Relaxed point defects in GeSi4C5 (I-4)

Each is one defect in a periodic cell, named by the atoms that it adds and removes. Nearby atoms may have rearranged, and its site needn't be the most stable one. Unless it was free, the lattice is the bulk crystal's, which may come from another functional.

One C vacancy (C39Ge8Si32, charge +2), loosely relaxed in r2SCAN:
79
Lattice="-6.9527 6.9527 0 -6.9527 -6.9527 0 -6.9527 0 8.7974" pbc="T T T"
Ge -13.9 0 0.002
Si -5.574 2.776 0.002
C -8.988 -4.208 1.036
C -11.866 -2.756 1.048
C -8.983 2.76 1.05
C -4.924 -2.771 1.052
C -7.677 -1.444 1.142
C -10.425 -0.003 1.084
C -3.479 -0.01 1.1
C -6.227 1.435 1.148
C -7.662 5.533 1.164
Ge -10.45 -3.474 2.214
Si -13.211 -2.116 2.201
Si -6.267 -2.094 2.191
Si -9.034 -0.7 2.209
Si -4.861 0.686 2.199
Si -7.64 2.095 2.194
Ge -10.418 3.476 2.192
Si -9.063 6.25 2.199
Si -7.781 -4.807 2.281
Si -11.697 0.612 2.28
C -5.515 -0.733 3.243
C -8.391 0.722 3.244
C -11.152 -4.925 3.348
C -6.939 -3.487 3.286
C -9.7 -2.042 3.348
C -12.474 -0.73 3.256
C -15.346 0.706 3.253
C -11.173 2.039 3.327
C -6.952 3.471 3.299
C -9.707 4.91 3.344
Si -9.755 -5.577 4.411
Si -12.53 -4.175 4.397
Si -8.339 -2.785 4.409
Si -11.102 -1.387 4.416
Ge -13.905 0.003 4.415
Ge -6.95 -0.003 4.393
Si -9.725 1.365 4.399
Si -12.53 2.78 4.413
Si -8.332 4.166 4.395
Si -11.126 5.567 4.391
C -8.988 -4.207 5.448
C -11.869 -2.756 5.447
C -9 2.749 5.436
C -14.632 -1.442 5.543
C -7.668 -1.445 5.545
C -17.385 -0.013 5.498
C -10.421 0.002 5.505
C -6.227 1.435 5.544
C -11.871 4.203 5.452
C -13.179 1.438 5.55
Si -11.809 -6.269 6.585
Ge -10.417 -3.461 6.584
Si -13.211 -2.081 6.581
Si -16.007 -0.695 6.599
Si -9.036 -0.701 6.604
Si -11.805 0.694 6.604
Si -14.596 2.094 6.601
Si -7.651 2.09 6.573
Ge -10.433 3.473 6.595
Si -13.22 4.848 6.602
C -12.467 -0.727 7.645
C -15.347 0.722 7.646
C -11.15 -4.929 7.745
C -13.928 -3.485 7.683
C -16.657 -2.043 7.742
C -9.699 -2.038 7.749
C -8.377 0.739 7.661
C -11.151 2.035 7.747
C -13.902 3.474 7.7
C -12.462 6.241 7.665
Si -12.481 -4.066 8.679
Si -15.293 -2.774 8.796
Si -18.071 -1.394 8.789
Si -11.119 -1.372 8.779
Ge -13.906 0.004 8.794
Si -16.673 1.386 8.793
Si -9.752 1.367 8.791
Si -15.274 4.171 8.792

One C vacancy (C39Ge8Si32, charge -2), loosely relaxed in r2SCAN:
79
Lattice="-6.9527 6.9527 0 -6.9527 -6.9527 0 -6.9527 0 8.7974" pbc="T T T"
Si -8.29 -2.82 0.029
Si -2.736 1.368 0.016
Si -5.568 2.78 0.002
Si -5.425 -4.248 0.104
Ge -13.819 0.016 0.087
C -11.858 -2.764 1.049
C -9.005 2.734 1.035
C -8.9 -4.248 1.085
C -4.889 -2.687 1.057
C -10.502 0.025 1.06
C -3.458 0.009 1.108
C -7.708 5.454 1.147
C -7.686 -1.431 1.157
C -6.225 1.434 1.15
Si -12.184 0.967 1.958
Ge -10.394 -3.492 2.197
Si -13.225 -2.091 2.189
Si -6.26 -2.089 2.205
Si -9.118 -0.664 2.169
Si -4.845 0.693 2.206
Si -7.66 2.096 2.186
Ge -10.436 3.481 2.205
Si -9.041 6.245 2.213
Si -7.512 -4.95 2.317
C -12.511 -0.663 3.175
C -8.413 0.726 3.234
C -6.96 -3.426 3.339
C -9.721 -2.021 3.334
C -5.509 -0.716 3.258
C -15.391 0.687 3.313
C -11.196 2.053 3.311
C -6.956 3.463 3.297
C -11.15 -4.917 3.357
C -9.695 4.91 3.366
Si -11.163 -1.333 4.334
Si -9.748 -5.59 4.417
Si -12.532 -4.168 4.398
Si -8.342 -2.758 4.395
Ge -13.909 -0.023 4.4
Ge -6.969 0.006 4.394
Si -9.783 1.383 4.358
Si -12.527 2.794 4.389
Si -8.328 4.154 4.414
Si -11.119 5.563 4.405
C -8.98 -4.19 5.432
C -11.873 -2.733 5.42
C -17.381 -0.021 5.515
C -10.439 0.002 5.481
C -13.179 1.438 5.541
C -6.222 1.434 5.546
C -8.986 2.73 5.45
C -11.863 4.188 5.454
C -14.617 -1.474 5.58
C -7.683 -1.433 5.551
Si -11.807 -6.279 6.606
Ge -10.425 -3.461 6.563
Si -13.194 -2.13 6.624
Si -15.994 -0.716 6.614
Si -9.045 -0.684 6.603
Si -11.804 0.693 6.593
Si -14.596 2.095 6.583
Si -7.629 2.075 6.622
Ge -10.419 3.468 6.604
Si -13.214 4.85 6.59
C -12.455 -0.723 7.647
C -15.33 0.718 7.639
C -12.451 6.183 7.605
C -11.101 -4.909 7.68
C -9.706 -2.036 7.733
C -8.374 0.704 7.657
C -13.905 3.464 7.692
C -13.856 -3.535 7.752
C -16.63 -2.068 7.769
C -11.133 2.025 7.762
Si -18.077 -1.377 8.786
Si -11.108 -1.36 8.796
Ge -13.903 -0.006 8.795
Si -16.704 1.36 8.779
Si -15.295 4.158 8.794

One C vacancy (C39Ge8Si32, charge +1, atomic moments summing to 0.5 μB), loosely relaxed in r2SCAN:
79
Lattice="-6.9527 6.9527 0 -6.9527 -6.9527 0 -6.9527 0 8.7974" pbc="T T T"
Si -8.335 -2.786 0.007
Ge -6.956 0 0.002
Si -9.732 1.386 0
Si -5.572 2.78 0.002
C -11.856 -2.757 1.049
C -8.986 2.765 1.047
C -8.944 -4.23 1.051
C -4.943 -2.798 1.051
C -7.688 -1.441 1.15
C -10.465 0.021 1.098
C -3.478 -0.02 1.097
C -6.226 1.436 1.149
C -7.651 5.548 1.138
Ge -10.422 -3.486 2.205
Si -13.21 -2.1 2.189
Si -6.272 -2.096 2.202
Si -9.06 -0.688 2.208
Si -4.855 0.685 2.198
Si -7.644 2.099 2.192
Ge -10.423 3.479 2.198
Si -9.042 6.258 2.189
Si -7.659 -4.831 2.284
Si -11.78 0.688 2.289
C -5.512 -0.73 3.243
C -8.396 0.727 3.245
C -11.147 -4.924 3.345
C -6.944 -3.459 3.322
C -9.705 -2.04 3.346
C -12.481 -0.727 3.257
C -15.337 0.708 3.258
C -6.951 3.477 3.292
C -9.699 4.918 3.338
C -11.15 2.055 3.362
Si -9.743 -5.576 4.402
Si -12.529 -4.172 4.392
Si -8.34 -2.778 4.413
Si -11.116 -1.384 4.403
Ge -13.908 -0.005 4.418
Ge -6.955 -0.005 4.392
Si -9.73 1.374 4.404
Si -12.524 2.79 4.421
Si -8.331 4.168 4.394
Si -11.119 5.57 4.389
C -8.991 -4.204 5.45
C -11.871 -2.758 5.447
C -8.995 2.756 5.44
C -7.676 -1.442 5.549
C -17.375 -0.012 5.493
C -10.433 -0.003 5.495
C -6.226 1.434 5.538
C -11.861 4.203 5.45
C -14.632 -1.448 5.553
C -13.18 1.438 5.554
Si -11.806 -6.279 6.578
Ge -10.427 -3.471 6.591
Si -13.212 -2.095 6.59
Si -16.005 -0.698 6.604
Si -9.053 -0.701 6.597
Si -11.806 0.69 6.607
Si -14.599 2.096 6.602
Si -7.656 2.085 6.573
Ge -10.429 3.476 6.602
Si -13.216 4.847 6.592
C -8.41 0.726 7.621
C -12.449 6.212 7.622
C -11.154 -4.939 7.743
C -13.929 -3.493 7.688
C -9.707 -2.045 7.746
C -12.469 -0.733 7.65
C -15.349 0.722 7.651
C -13.901 3.473 7.697
C -16.654 -2.041 7.756
C -11.147 2.034 7.754
Ge -13.873 -6.9 8.739
Si -12.526 -4.156 8.715
Si -18.081 -1.382 8.789
Si -11.128 -1.395 8.786
Si -9.735 1.359 8.792
Si -15.27 4.184 8.791

One C vacancy (C39Ge8Si32, charge -1, atomic moments summing to 0.5 μB), loosely relaxed in r2SCAN:
79
Lattice="-6.9527 6.9527 0 -6.9527 -6.9527 0 -6.9527 0 8.7974" pbc="T T T"
Si -8.308 -2.801 0.021
Si -2.737 1.366 0.011
Si -5.567 2.778 -0.001
Si -5.504 -4.171 0.06
Ge -13.796 -0.014 0.068
C -11.857 -2.764 1.047
C -9.003 2.735 1.039
C -8.908 -4.234 1.072
C -4.899 -2.698 1.061
C -10.507 0.027 1.069
C -3.459 0.005 1.106
C -6.224 1.436 1.15
C -7.703 5.451 1.143
C -7.692 -1.426 1.155
Si -12.066 0.82 2.056
Ge -10.402 -3.489 2.197
Si -13.228 -2.106 2.185
Si -6.266 -2.078 2.209
Si -9.106 -0.667 2.185
Si -4.846 0.693 2.203
Si -7.655 2.094 2.188
Ge -10.431 3.48 2.204
Si -9.033 6.247 2.2
Si -7.53 -4.872 2.284
C -12.51 -0.69 3.203
C -8.409 0.727 3.239
C -6.957 -3.42 3.343
C -9.72 -2.025 3.337
C -5.509 -0.713 3.256
C -15.352 0.708 3.274
C -11.191 2.037 3.31
C -6.954 3.462 3.299
C -11.146 -4.917 3.351
C -9.695 4.914 3.358
Si -9.738 -5.583 4.401
Si -12.53 -4.172 4.397
Si -8.345 -2.76 4.405
Si -11.145 -1.347 4.362
Ge -13.911 -0.012 4.407
Ge -6.965 0.004 4.396
Si -9.77 1.378 4.37
Si -12.524 2.79 4.395
Si -8.328 4.156 4.41
Si -11.118 5.567 4.4
C -8.989 -4.195 5.439
C -11.876 -2.741 5.429
C -8.989 2.735 5.448
C -11.857 4.185 5.443
C -17.376 -0.012 5.504
C -10.435 0.002 5.49
C -13.179 1.439 5.545
C -6.223 1.434 5.547
C -14.625 -1.462 5.569
C -7.68 -1.437 5.551
Si -11.81 -6.283 6.601
Ge -10.434 -3.466 6.579
Si -13.202 -2.111 6.611
Si -16 -0.707 6.609
Si -9.038 -0.689 6.609
Si -11.802 0.695 6.6
Si -14.599 2.094 6.589
Si -7.636 2.072 6.613
Ge -10.42 3.47 6.602
Si -13.211 4.839 6.582
C -12.46 -0.722 7.649
C -15.343 0.72 7.644
C -12.442 6.17 7.589
C -11.141 -4.917 7.723
C -13.888 -3.511 7.728
C -9.707 -2.041 7.738
C -8.367 0.704 7.661
C -13.903 3.461 7.69
C -16.637 -2.057 7.763
C -11.13 2.028 7.761
Si -18.083 -1.384 8.777
Si -11.109 -1.361 8.793
Ge -13.907 0.001 8.795
Si -16.706 1.369 8.786
Si -15.291 4.154 8.792

One Si vacancy (C40Ge8Si31, charge -4), relaxed in r2SCAN:
79
Lattice="-6.9527 6.9527 0 -6.9527 -6.9527 0 -6.9527 0 8.7974" pbc="T T T"
Ge -6.934 -6.893 0.035
Si -4.177 -1.409 0.028
Si -2.763 1.398 0.002
Si -5.57 2.784 0.001
Si -8.343 4.16 0.01
C -8.979 -4.18 1.045
C -8.989 2.732 1.041
C -11.871 -2.75 1.051
C -4.865 -2.628 1.119
C -7.669 -1.439 1.149
C -10.427 -0.012 1.106
C -3.453 0.036 1.091
C -7.684 5.488 1.146
C -6.22 1.44 1.151
C -13.235 1.313 1.264
Ge -10.486 3.481 2.138
Si -7.6 -4.871 2.162
Ge -10.413 -3.477 2.194
Si -13.219 -2.097 2.205
Si -6.215 -2.113 2.156
Si -9.047 -0.697 2.184
Si -11.851 0.698 2.177
Si -4.844 0.689 2.205
Si -7.657 2.096 2.19
Si -9.051 6.26 2.203
C -8.396 0.72 3.247
C -6.943 -3.468 3.292
C -12.44 -0.757 3.273
C -5.53 -0.707 3.264
C -15.374 0.738 3.259
C -11.158 2.028 3.336
C -6.951 3.464 3.303
C -9.691 4.899 3.348
C -11.154 -4.908 3.357
C -9.693 -2.037 3.353
Si -9.741 -5.581 4.412
Si -12.527 -4.169 4.424
Si -8.313 -2.793 4.393
Si -11.121 -1.405 4.416
Ge -13.911 0.004 4.374
Ge -6.946 0.021 4.415
Si -9.753 1.384 4.38
Si -12.524 2.785 4.376
Si -8.337 4.172 4.406
Si -11.116 5.571 4.377
C -8.973 -4.189 5.439
C -9.005 2.735 5.425
C -11.873 4.201 5.442
C -11.859 -2.763 5.468
C -14.616 -1.419 5.529
C -17.391 -0.024 5.479
C -10.42 -0.007 5.497
C -13.167 1.442 5.538
C -7.675 -1.436 5.55
C -6.231 1.449 5.562
Si -11.788 -6.225 6.638
Si -13.236 -2.137 6.628
Si -16.001 -0.69 6.593
Si -9.045 -0.69 6.619
Si -11.804 0.682 6.602
Si -14.598 2.088 6.589
Si -7.625 2.157 6.634
Ge -10.416 3.491 6.592
Si -13.21 4.868 6.601
Ge -10.458 -3.528 6.662
C -14.038 -3.402 7.596
C -12.441 -0.727 7.643
C -8.391 0.737 7.646
C -12.48 6.235 7.649
C -15.302 0.707 7.653
C -17.989 1.952 7.676
C -11.147 2.042 7.743
C -13.9 3.473 7.695
C -16.684 -2.015 7.755
C -9.696 -2.038 7.751
Si -15.239 -2.793 8.761
Si -18.087 -1.358 8.789
Ge -13.882 -0.022 8.79
Si -16.717 1.374 8.761

One Si vacancy (C40Ge8Si31, charge -3, atomic moments summing to 0.5 μB), loosely relaxed in r2SCAN:
79
Lattice="-6.9527 6.9527 0 -6.9527 -6.9527 0 -6.9527 0 8.7974" pbc="T T T"
Ge -6.925 -6.882 0.04
Si -5.575 2.786 0.001
Si -8.335 4.163 0.011
C -8.984 -4.188 1.047
C -8.983 2.729 1.039
C -11.87 -2.753 1.05
C -7.687 -1.436 1.15
C -10.431 -0.008 1.105
C -3.464 0.021 1.087
C -6.219 1.434 1.147
C -7.683 5.499 1.147
C -4.846 -2.592 1.155
C -13.222 1.34 1.271
Si -7.607 -4.875 2.166
Ge -10.417 -3.48 2.195
Si -13.218 -2.098 2.2
Si -6.277 -2.109 2.183
Si -9.061 -0.691 2.193
Si -11.85 0.693 2.184
Si -4.848 0.686 2.202
Si -7.647 2.093 2.191
Ge -10.444 3.441 2.168
Si -9.053 6.257 2.2
C -8.391 0.722 3.249
C -6.953 -3.472 3.297
C -12.441 -0.76 3.272
C -5.525 -0.72 3.255
C -15.376 0.732 3.25
C -11.158 2.025 3.347
C -6.952 3.465 3.299
C -9.701 4.893 3.338
C -11.16 -4.916 3.351
C -9.696 -2.042 3.353
Si -9.743 -5.588 4.402
Si -12.527 -4.17 4.42
Si -8.324 -2.798 4.402
Si -11.121 -1.402 4.415
Ge -13.912 0.003 4.368
Ge -6.949 0.018 4.419
Si -9.746 1.379 4.389
Si -12.528 2.789 4.386
Si -8.331 4.165 4.407
Si -11.115 5.573 4.383
C -8.976 -4.202 5.434
C -8.998 2.736 5.433
C -11.871 4.205 5.445
C -11.859 -2.764 5.463
C -14.622 -1.421 5.519
C -7.678 -1.439 5.549
C -17.39 -0.022 5.483
C -10.42 -0.006 5.5
C -13.172 1.441 5.532
C -6.225 1.448 5.562
Si -11.787 -6.224 6.646
Ge -10.451 -3.531 6.645
Si -13.235 -2.134 6.615
Si -16.001 -0.695 6.592
Si -9.04 -0.685 6.615
Si -11.806 0.69 6.592
Si -14.597 2.09 6.586
Si -7.616 2.158 6.639
Ge -10.415 3.49 6.594
Si -13.212 4.872 6.602
C -14.015 -3.39 7.617
C -12.448 -0.725 7.628
C -15.3 0.705 7.648
C -8.384 0.74 7.649
C -9.69 -2.043 7.743
C -17.99 1.969 7.681
C -11.154 2.043 7.74
C -13.903 3.476 7.694
C -12.479 6.236 7.656
C -16.682 -2.02 7.756
Si -15.248 -2.794 8.764
Si -18.086 -1.361 8.791
Si -11.112 -1.378 8.768
Ge -13.886 -0.02 8.787
Si -16.715 1.371 8.755
Si -9.72 1.399 8.787

One Ge vacancy (C40Ge7Si32, charge -4), relaxed in r2SCAN:
79
Lattice="-6.9527 6.9527 0 -6.9527 -6.9527 0 -6.9527 0 8.7974" pbc="T T T"
Si -5.591 -4.225 0.038
Si -4.15 -1.366 0.004
Ge -6.951 0.002 0.002
Si -9.754 1.366 0.007
Si -8.314 4.226 0.044
C -8.982 -4.198 1.049
C -4.904 -2.727 1.041
C -8.995 2.729 1.041
C -11.874 -2.75 1.052
C -10.432 -0.017 1.097
C -3.472 0.014 1.099
C -7.672 -1.441 1.153
C -6.228 1.443 1.154
C -13.134 1.518 1.207
C -7.73 5.424 1.221
Si -7.594 -4.884 2.147
Ge -10.427 -3.474 2.178
Si -13.266 -2.069 2.154
Si -6.253 -2.104 2.202
Si -9.064 -0.691 2.197
Si -11.859 0.707 2.154
Si -4.84 0.693 2.199
Si -7.652 2.104 2.203
Ge -10.428 3.477 2.203
Si -9.002 6.246 2.157
C -12.47 -0.729 3.237
C -15.34 0.733 3.239
C -6.967 -3.465 3.31
C -9.708 -2.038 3.35
C -5.512 -0.717 3.254
C -8.392 0.718 3.254
C -6.935 3.458 3.315
C -11.144 -4.912 3.351
C -11.139 2.02 3.361
C -9.718 4.929 3.363
Si -9.721 -5.579 4.387
Si -12.532 -4.184 4.414
Si -8.324 -2.767 4.414
Si -11.137 -1.371 4.386
Ge -13.905 0.003 4.377
Ge -6.952 0.001 4.423
Si -9.739 1.381 4.413
Si -12.524 2.785 4.388
Si -8.333 4.168 4.39
Si -11.121 5.571 4.41
C -8.99 -4.192 5.449
C -11.864 -2.756 5.449
C -8.975 2.767 5.438
C -11.881 4.187 5.437
C -14.619 -1.44 5.546
C -17.364 0.015 5.486
C -10.443 -0.017 5.488
C -13.185 1.44 5.546
C -7.681 -1.434 5.565
C -6.219 1.435 5.562
Ge -10.427 -3.473 6.622
Si -13.213 -2.113 6.604
Si -16.007 -0.699 6.597
Si -11.8 0.701 6.6
Si -7.66 2.048 6.642
Si -14.596 2.114 6.602
Ge -10.429 3.478 6.597
Si -13.197 4.906 6.645
Si -11.834 -6.309 6.651
Si -9.021 -0.638 6.65
C -12.463 -0.721 7.646
C -15.344 0.725 7.647
C -8.473 0.775 7.588
C -12.377 6.18 7.585
C -11.148 -4.922 7.75
C -13.887 -3.481 7.703
C -9.702 -2.029 7.749
C -13.918 3.482 7.701
C -16.63 -2.045 7.759
C -11.175 2.046 7.761
Si -15.27 -2.802 8.794
Si -18.13 -1.361 8.758
Si -9.681 1.361 8.761
Si -12.538 2.804 8.795

One Ge vacancy (C40Ge7Si32, charge -3, atomic moments summing to 0.5 μB), loosely relaxed in r2SCAN:
79
Lattice="-6.9527 6.9527 0 -6.9527 -6.9527 0 -6.9527 0 8.7974" pbc="T T T"
Si -5.59 -4.217 0.041
Si -8.324 -2.79 0
Si -4.15 -1.367 0.007
Ge -6.951 0.002 0.002
Si -9.754 1.365 0.003
Si -2.755 1.377 0.012
Si -5.583 2.798 0.005
Si -8.307 4.217 0.05
C -4.898 -2.726 1.042
C -8.996 2.725 1.04
C -8.983 -4.191 1.057
C -11.877 -2.75 1.051
C -10.44 -0.013 1.094
C -3.467 0.011 1.107
C -7.674 -1.439 1.155
C -6.225 1.438 1.156
C -13.148 1.525 1.199
C -7.729 5.436 1.212
Si -7.595 -4.878 2.156
Ge -10.434 -3.467 2.187
Si -13.269 -2.068 2.153
Si -6.252 -2.106 2.2
Si -9.068 -0.689 2.195
Si -11.867 0.704 2.151
Si -4.844 0.69 2.207
Si -7.652 2.106 2.2
Ge -10.424 3.475 2.204
Si -8.997 6.243 2.169
C -12.47 -0.73 3.243
C -15.336 0.734 3.242
C -6.964 -3.463 3.312
C -5.511 -0.722 3.256
C -8.39 0.719 3.251
C -6.937 3.459 3.316
C -11.145 -4.913 3.35
C -9.705 -2.036 3.351
C -11.145 2.018 3.352
C -9.715 4.919 3.369
Si -9.721 -5.579 4.387
Si -12.527 -4.176 4.408
Si -8.325 -2.778 4.41
Si -11.132 -1.373 4.387
Ge -13.904 0.001 4.382
Ge -6.951 0 4.414
Si -9.74 1.381 4.399
Si -12.524 2.783 4.389
Si -8.33 4.166 4.395
Si -11.118 5.568 4.41
C -8.983 2.751 5.448
C -11.879 4.183 5.438
C -8.987 -4.197 5.452
C -11.86 -2.752 5.452
C -14.623 -1.441 5.549
C -17.365 0.013 5.485
C -10.428 -0.005 5.497
C -13.179 1.437 5.548
C -7.677 -1.44 5.557
C -6.212 1.435 5.555
Si -11.827 -6.306 6.645
Ge -10.426 -3.482 6.618
Si -13.21 -2.1 6.6
Si -16.01 -0.697 6.599
Si -9.026 -0.694 6.627
Si -11.801 0.699 6.602
Si -14.593 2.11 6.602
Si -7.619 2.091 6.618
Ge -10.432 3.484 6.596
Si -13.198 4.892 6.635
C -12.458 -0.72 7.65
C -15.342 0.723 7.646
C -8.5 0.795 7.555
C -12.396 6.183 7.572
C -13.886 -3.468 7.705
C -13.91 3.476 7.703
C -11.153 -4.922 7.752
C -16.642 -2.043 7.757
C -9.699 -2.038 7.754
C -11.157 2.042 7.757
Si -18.141 -1.355 8.762

One interstitial C atom (C41Ge8Si32, charge +2), loosely relaxed in r2SCAN:
81
Lattice="-6.9527 6.9527 0 -6.9527 -6.9527 0 -6.9527 0 8.7974" pbc="T T T"
Si -9.728 1.364 0.006
Si -2.803 1.394 0.006
C -9.064 -4.147 1.04
C -11.895 -2.744 1.042
C -6.473 -4.94 1.107
C -4.881 -2.696 1.059
C -7.648 -1.452 1.143
C -10.352 -0.06 1.091
C -3.473 0.022 1.101
C -12.947 0.831 1.149
C -6.226 1.438 1.147
C -8.991 2.726 1.055
C -7.706 5.461 1.166
Ge -10.493 -3.447 2.217
Si -13.225 -2.129 2.21
Si -6.248 -2.072 2.205
Si -8.99 -0.722 2.215
Si -4.86 0.701 2.205
Si -7.639 2.084 2.2
Ge -10.414 3.468 2.192
Si -9.069 6.267 2.196
Si -7.87 -4.689 2.325
Si -11.58 0.504 2.346
C -15.35 0.743 3.239
C -6.957 -3.435 3.336
C -12.459 -0.789 3.304
C -5.506 -0.716 3.254
C -8.38 0.713 3.255
C -11.146 2.011 3.336
C -6.959 3.461 3.306
C -9.703 4.915 3.341
C -11.162 -4.912 3.356
C -9.7 -2.04 3.361
Si -9.761 -5.575 4.412
Si -12.536 -4.173 4.408
Si -8.345 -2.762 4.444
Si -11.102 -1.41 4.444
Ge -13.906 0.017 4.396
Ge -6.942 0.002 4.406
Si -9.714 1.374 4.409
Si -12.526 2.762 4.397
Si -8.334 4.17 4.396
Si -11.12 5.57 4.391
C -8.986 2.751 5.447
C -11.857 4.178 5.421
C -8.991 -4.206 5.454
C -11.866 -2.767 5.466
C -14.639 -1.42 5.523
C -17.389 -0.003 5.499
C -10.426 0 5.503
C -13.18 1.437 5.543
C -7.67 -1.43 5.564
C -6.229 1.438 5.555
Si -11.815 -6.26 6.591
Ge -10.419 -3.478 6.598
Si -13.22 -2.051 6.557
Si -16.008 -0.688 6.59
Si -9.06 -0.691 6.594
Si -11.807 0.702 6.599
Si -14.6 2.085 6.594
Si -7.64 2.106 6.581
Ge -10.426 3.472 6.588
Si -13.203 4.807 6.559
C -13.935 -3.423 7.643
C -12.462 -0.713 7.641
C -15.35 0.719 7.645
C -12.437 6.183 7.603
C -16.658 -2.037 7.726
C -9.699 -2.036 7.75
C -8.389 0.738 7.66
C -11.152 2.041 7.741
C -13.908 3.463 7.69
C -11.169 -4.921 7.771
Si -12.474 -3.926 8.647
Ge -13.985 6.704 8.639
Si -15.3 -2.753 8.787
Si -18.061 -1.41 8.783
Si -11.102 -1.332 8.785
Ge -13.902 0.007 8.792
Si -12.533 2.776 8.793
Si -15.302 4.119 8.794

One interstitial C atom (C41Ge8Si32, charge +4), loosely relaxed in r2SCAN:
81
Lattice="-6.9527 6.9527 0 -6.9527 -6.9527 0 -6.9527 0 8.7974" pbc="T T T"
Si -8.325 -2.774 0.009
C -8.983 -4.193 1.048
C -11.826 -2.765 1.021
C -9.027 2.69 0.994
C -4.912 -2.742 1.051
C -10.429 -0.012 1.096
C -3.522 0.04 1.08
C -6.241 1.449 1.147
C -7.668 -1.434 1.152
C -13.173 1.441 1.173
C -7.773 5.354 1.364
Si -7.707 2.009 2.113
Ge -10.47 3.382 2.117
Si -7.641 -4.813 2.202
Ge -10.396 -3.465 2.202
Si -6.264 -2.099 2.198
Si -13.007 -2.035 2.173
Si -9.048 -0.704 2.194
Si -11.779 0.701 2.2
Si -4.887 0.717 2.201
Si -9.136 6.472 2.176
C -8.138 4.596 2.587
C -5.484 -0.726 3.236
C -7.15 3.632 3.177
C -9.462 4.863 3.233
C -11.181 -4.888 3.339
C -6.943 -3.464 3.303
C -12.436 -0.693 3.266
C -8.39 0.723 3.255
C -15.351 0.778 3.264
C -9.698 -2.031 3.352
C -11.135 2.044 3.361
Si -9.748 -5.539 4.415
Si -8.326 -2.776 4.401
Si -11.091 -1.363 4.409
Ge -13.906 0.011 4.401
Ge -6.957 -0.007 4.396
Si -9.736 1.361 4.41
Si -12.529 2.785 4.394
Si -12.458 -4.176 4.474
Si -11.186 5.615 4.451
Si -8.342 4.145 4.65
C -11.883 -2.723 5.447
C -11.846 4.198 5.438
C -8.993 -4.186 5.454
C -7.67 -1.434 5.547
C -17.369 -0.006 5.488
C -10.419 0.001 5.51
C -13.176 1.44 5.539
C -6.249 1.452 5.532
C -9.007 2.711 5.511
C -14.615 -1.415 5.587
Si -11.816 -6.252 6.594
Ge -10.427 -3.482 6.599
Si -13.202 -2.081 6.632
Si -16.001 -0.684 6.622
Si -9.046 -0.698 6.596
Si -11.806 0.694 6.599
Si -14.601 2.085 6.582
Si -7.635 2.095 6.634
Ge -10.45 3.481 6.635
Si -13.225 4.854 6.588
C -15.34 0.723 7.639
C -11.163 -4.923 7.73
C -13.901 -3.473 7.706
C -16.648 -2.034 7.745
C -12.461 -0.712 7.656
C -8.398 0.701 7.681
C -11.164 2.039 7.747
C -13.898 3.475 7.691
C -12.474 6.212 7.658
C -9.707 -2.027 7.752
Ge -13.85 -6.849 8.746
Si -15.327 4.074 8.73
Si -12.524 -4.162 8.784
Si -18.046 -1.378 8.786
Si -11.131 -1.37 8.787
Ge -13.912 -0.008 8.79
Si -16.712 1.329 8.754
Si -9.753 1.413 8.792
Si -12.531 2.775 8.791

One interstitial C atom (C41Ge8Si32, charge -2), loosely relaxed in r2SCAN:
81
Lattice="-6.9527 6.9527 0 -6.9527 -6.9527 0 -6.9527 0 8.7974" pbc="T T T"
Ge -6.939 6.933 0.004
C -8.945 -4.214 0.982
C -11.829 -2.783 1.036
C -4.888 -2.748 1.03
C -8.976 2.735 1.026
C -7.648 -1.459 1.13
C -10.392 -0.024 1.074
C -3.457 -0.003 1.052
C -6.204 1.434 1.142
C -13.1 1.455 1.069
C -7.659 5.442 1.087
Si -7.618 -4.911 2.166
Ge -10.379 -3.547 2.206
Si -13.192 -2.117 2.167
Si -6.237 -2.121 2.19
Si -9.023 -0.724 2.185
Si -11.778 0.677 2.168
Si -4.804 0.703 2.219
Si -7.63 2.097 2.182
Ge -10.402 3.488 2.189
Si -9.007 6.291 2.182
C -14.723 0.424 2.998
C -9.023 -5.886 3.208
C -12.312 -0.805 3.207
C -5.498 -0.729 3.236
C -8.371 0.71 3.231
C -6.92 -3.52 3.278
C -9.636 -2.089 3.332
C -11.121 2.023 3.328
C -6.995 3.501 3.289
C -9.696 4.948 3.341
C -11.307 -4.845 3.388
Si -12.607 -4.123 4.41
Si -8.299 -2.843 4.383
Si -11.04 -1.43 4.37
Ge -13.688 -0.112 4.425
Ge -6.934 -0.009 4.391
Si -9.713 1.366 4.382
Si -12.504 2.758 4.373
Si -8.342 4.195 4.384
Si -11.108 5.595 4.385
Si -9.965 -5.47 4.547
C -8.977 2.752 5.433
C -11.85 4.192 5.423
C -9.004 -4.167 5.504
C -11.865 -2.74 5.453
C -7.652 -1.465 5.53
C -10.393 -0.023 5.482
C -13.141 1.421 5.546
C -14.616 -1.446 5.557
C -17.439 -0.009 5.561
C -6.238 1.44 5.556
Si -11.834 -6.274 6.635
Ge -10.422 -3.447 6.619
Si -13.204 -2.1 6.6
Si -16.001 -0.679 6.584
Si -9.017 -0.706 6.59
Si -11.775 0.683 6.595
Si -14.585 2.072 6.569
Si -7.642 2.092 6.596
Ge -10.417 3.474 6.581
Si -13.193 4.833 6.583
C -12.452 -0.729 7.637
C -15.323 0.716 7.635
C -8.369 0.71 7.632
C -11.125 -4.912 7.725
C -13.873 -3.482 7.679
C -16.635 -2.037 7.722
C -9.686 -2.031 7.748
C -11.123 2.026 7.727
C -13.878 3.436 7.661
C -12.467 6.202 7.653
Si -12.482 -4.168 8.763
Si -15.262 -2.797 8.764
Si -18.055 -1.405 8.782
Si -11.098 -1.368 8.778
Ge -13.882 -0.003 8.791
Si -16.674 1.365 8.775
Si -9.707 1.365 8.773
Si -12.499 2.77 8.782
Si -15.252 4.134 8.758
